Relaxed structures: P63/mmc Ti3SiC2(0001) on R-3 La4Ti3O12(0001)

3 cells of Ti3SiC2(0001) on 1 of La4Ti3O12(0001), with [1-100] along [1-210]; the film is strained by +4.5% and +4.5% in the plane and −3.4% along its normal. The learned potential PET-MAD placed the film on the substrate, for up to three pairs of terminations. DFT then relaxed up to 6 Å on each side of the interface, with the rest of the substrate held and the rest of the film rigid, and the same atoms of each slab alone.

The interface (12 C, 12 La, 36 O, 6 Si and 27 Ti atoms), relaxed in r2SCAN+rVV10:
93
Lattice="5.5496 0 0 -2.7748 4.8061 0 0 0 56" pbc="T T F"
O 3.93 0.423 7.447
O 1.173 1.196 7.449
La 0 3.211 7.418
O 3.224 3.193 7.448
Ti 2.774 1.603 8.228
La 5.548 0.001 9.356
O -1.185 2.112 9.568
O 1.534 2.727 9.561
O -0.358 4.768 9.559
Ti 0 3.204 10.699
O 1.22 4.294 11.745
O 0.339 1.615 11.753
O -1.54 3.713 11.756
La 2.775 1.602 11.852
Ti 0 0 13.036
O 1.602 0.502 13.851
O 4.314 1.136 13.851
O 2.409 3.168 13.851
La 0 3.204 14.153
La 2.775 1.602 15.852
O 0.366 1.638 16.154
O -1.539 3.67 16.154
O 1.173 4.304 16.154
Ti 0 0 16.969
La 0 3.204 18.153
O 1.549 0.525 18.27
O 4.321 1.079 18.27
O 2.454 3.202 18.27
Ti 2.775 1.602 19.349
O 3.095 0.002 20.429
O 1.229 2.125 20.429
O 4.001 2.679 20.429
La 0 0 20.546
Ti 0 3.204 21.73
O -0.366 1.566 22.545
O 1.602 3.706 22.545
O -1.235 4.34 22.545
La 2.775 1.602 22.847
La 0 0 24.546
O 3.141 0.036 24.848
O 1.236 2.068 24.848
O 3.948 2.702 24.848
Ti 0 3.204 25.663
La 2.774 1.602 26.814
O -0.327 1.634 26.99
O 1.522 3.706 26.99
O -1.197 4.271 26.991
Ti 2.773 4.806 28.003
La -0.002 3.203 29.146
O 3.946 0.509 29.151
O 1.24 1.132 29.153
O 3.132 3.163 29.152
Ti 2.773 1.601 30.407
La 2.771 4.804 30.997
O 2.339 0.044 31.477
O 4.336 2.004 31.479
O 1.643 2.751 31.48
Ti -0.965 1.688 33.444
Ti 1.798 3.126 33.445
Ti -0.827 4.8 33.443
C 0.004 0.002 34.304
C 2.778 1.603 34.431
C 0.002 3.206 34.434
Ti 3.729 0.005 35.712
Ti 0.918 1.578 35.712
Ti 3.686 3.227 35.711
C -0.925 1.604 36.951
C 1.85 3.201 36.952
C -0.92 4.805 36.951
Ti 0.002 0 38.017
Ti 2.777 1.602 38.017
Ti 0.002 3.204 38.017
Si 3.699 0.003 39.968
Si 0.925 1.605 39.968
Si -1.85 3.207 39.968
Ti 0.002 0.003 41.918
Ti 2.776 1.605 41.918
Ti 0.002 3.207 41.918
C 1.852 0.002 42.979
C -0.923 1.604 42.979
C 1.852 3.206 42.979
Ti 3.701 0.001 44.239
Ti 0.926 1.603 44.239
Ti -1.848 3.205 44.239
C 0.002 0.002 45.49
C 2.776 1.604 45.49
C 0.002 3.206 45.49
Ti 1.851 0.001 46.556
Ti -0.923 1.603 46.556
Ti 1.852 3.205 46.556
Si 0.937 1.597 48.633
Si -1.838 3.199 48.633
Si 0.937 4.801 48.633

The strained slab of P63/mmc Ti3SiC2(0001) alone (12 C, 6 Si and 18 Ti atoms), relaxed in r2SCAN+rVV10:
36
Lattice="5.5496 0 0 -2.7748 4.8061 0 0 0 28.8" pbc="T T F"
Ti 4.62 1.597 6.761
Ti 1.845 3.199 6.761
Ti -0.93 4.801 6.761
C 2.771 1.598 7.7
C -0.004 3.2 7.7
C 2.771 4.802 7.7
Ti 0.921 1.599 9.04
Ti 3.696 3.201 9.04
Ti 0.921 4.803 9.04
C 4.62 1.597 10.278
C 1.845 3.199 10.278
C -0.929 4.801 10.278
Ti 2.771 1.597 11.343
Ti -0.004 3.199 11.343
Ti 2.771 4.801 11.343
Si 0.918 1.6 13.295
Si 3.693 3.202 13.295
Si 0.918 4.804 13.295
Ti 2.77 1.6 15.244
Ti -0.005 3.202 15.244
Ti 2.77 4.804 15.244
C 4.62 1.599 16.306
C 1.846 3.201 16.306
C -0.929 4.803 16.306
Ti 0.92 1.598 17.566
Ti 3.695 3.2 17.566
Ti 0.92 4.802 17.566
C 2.77 1.599 18.817
C -0.005 3.201 18.817
C 2.77 4.803 18.817
Ti 4.62 1.598 19.882
Ti 1.845 3.2 19.882
Ti -0.93 4.803 19.882
Si 0.931 1.592 21.96
Si -1.844 3.195 21.96
Si 0.931 4.797 21.96

The interface (12 C, 12 La, 36 O, 6 Si and 27 Ti atoms), relaxed in r2SCAN+rVV10:
93
Lattice="5.5496 0 0 -2.7748 4.8061 0 0 0 56" pbc="T T F"
La 0 3.211 7.242
O 3.93 0.423 7.271
O 1.173 1.196 7.273
O 3.224 3.193 7.272
Ti 2.774 1.603 8.052
La 5.548 0.001 9.18
O -1.185 2.112 9.392
O 1.534 2.727 9.385
O -0.358 4.768 9.383
Ti 0 3.204 10.523
O 0.339 1.615 11.577
O -1.54 3.713 11.58
O 1.22 4.294 11.569
La 2.775 1.602 11.676
Ti 0 0 12.859
O 1.602 0.502 13.675
O 4.314 1.136 13.675
O 2.409 3.168 13.675
La 0 3.204 13.977
La 2.775 1.602 15.676
O 0.366 1.638 15.978
O -1.539 3.67 15.978
O 1.173 4.304 15.978
Ti 0 0 16.793
La 0 3.204 17.977
O 1.549 0.525 18.094
O 4.321 1.079 18.094
O 2.454 3.202 18.094
Ti 2.775 1.602 19.173
O 3.095 0.002 20.253
O 1.229 2.125 20.253
O 4.001 2.679 20.253
La 0 0 20.37
Ti 0 3.204 21.553
O -0.366 1.566 22.369
O 1.602 3.706 22.369
O -1.235 4.34 22.369
La 2.775 1.602 22.671
La 0 0 24.37
O 3.141 0.036 24.672
O 1.236 2.068 24.672
O 3.948 2.702 24.672
Ti 0 3.204 25.487
La 2.77 1.607 26.636
O -0.232 1.521 26.703
O 1.558 3.692 26.779
O -1.232 4.15 26.934
Ti 5.506 0.044 27.911
O 3.821 0.727 28.654
La 0.03 3.242 29.011
O 1.085 1.053 29.094
O 2.714 3.358 29.243
Ti 2.926 1.536 30.274
O -1.008 2.006 30.831
O -0.056 4.657 30.89
La -2.547 4.763 31.382
O 1.884 2.3 31.832
Si 2.301 2.244 33.485
Si 4.3 0.979 33.818
Si -1.183 3.475 33.792
Ti 2.449 0.611 35.674
Ti 2.445 3.899 35.672
Ti -0.317 2.253 35.798
C 0.616 0.635 36.767
C 3.364 2.255 36.797
C 0.615 3.872 36.771
Ti 4.29 0.654 38.043
Ti 1.554 2.253 38.035
Ti -1.259 3.854 38.044
C 2.454 0.652 39.306
C -0.321 2.254 39.306
C 2.454 3.856 39.306
Ti 0.604 0.651 40.368
Ti 3.379 2.253 40.368
Ti 0.604 3.855 40.368
Si 4.301 0.65 42.32
Si 1.526 2.252 42.32
Si -1.249 3.854 42.32
Ti 0.601 0.654 44.271
Ti 3.376 2.256 44.271
Ti 0.601 3.858 44.271
C 2.452 0.653 45.326
C -0.323 2.255 45.326
C 2.452 3.857 45.326
Ti 4.301 0.653 46.567
Ti 1.526 2.255 46.567
Ti -1.249 3.857 46.567
C 0.602 0.652 47.89
C 3.377 2.254 47.89
C 0.602 3.856 47.89
Ti 2.451 0.652 48.773
Ti -0.324 2.254 48.773
Ti 2.451 3.856 48.773

The strained slab of P63/mmc Ti3SiC2(0001) alone (12 C, 6 Si and 18 Ti atoms), relaxed in r2SCAN+rVV10:
36
Lattice="5.5496 0 0 -2.7748 4.8061 0 0 0 28.8" pbc="T T F"
Si 1.142 2.947 6.719
Si 3.376 2.473 6.942
Si 4.341 0.433 7.031
Ti -0.355 2.197 8.947
Ti 2.473 0.65 9.004
Ti 2.426 3.851 9.024
C 0.597 0.65 10.02
C 0.566 3.838 10.041
C 3.364 2.215 10.06
Ti 4.284 0.636 11.315
Ti 1.496 2.232 11.304
Ti -1.258 3.833 11.303
C 2.432 0.632 12.567
C -0.343 2.234 12.567
C 2.432 3.836 12.567
Ti 0.582 0.631 13.629
Ti 3.357 2.233 13.629
Ti 0.582 3.836 13.629
Si 4.279 0.63 15.582
Si 1.504 2.232 15.582
Si -1.271 3.834 15.582
Ti 0.579 0.634 17.532
Ti 3.354 2.236 17.532
Ti 0.579 3.838 17.532
C 2.43 0.633 18.588
C -0.345 2.235 18.588
C 2.43 3.837 18.588
Ti 4.279 0.633 19.828
Ti 1.504 2.235 19.828
Ti -1.271 3.837 19.828
C 0.58 0.632 21.151
C 3.355 2.234 21.151
C 0.58 3.836 21.151
Ti 2.429 0.632 22.035
Ti -0.346 2.235 22.035
Ti 2.429 3.837 22.035
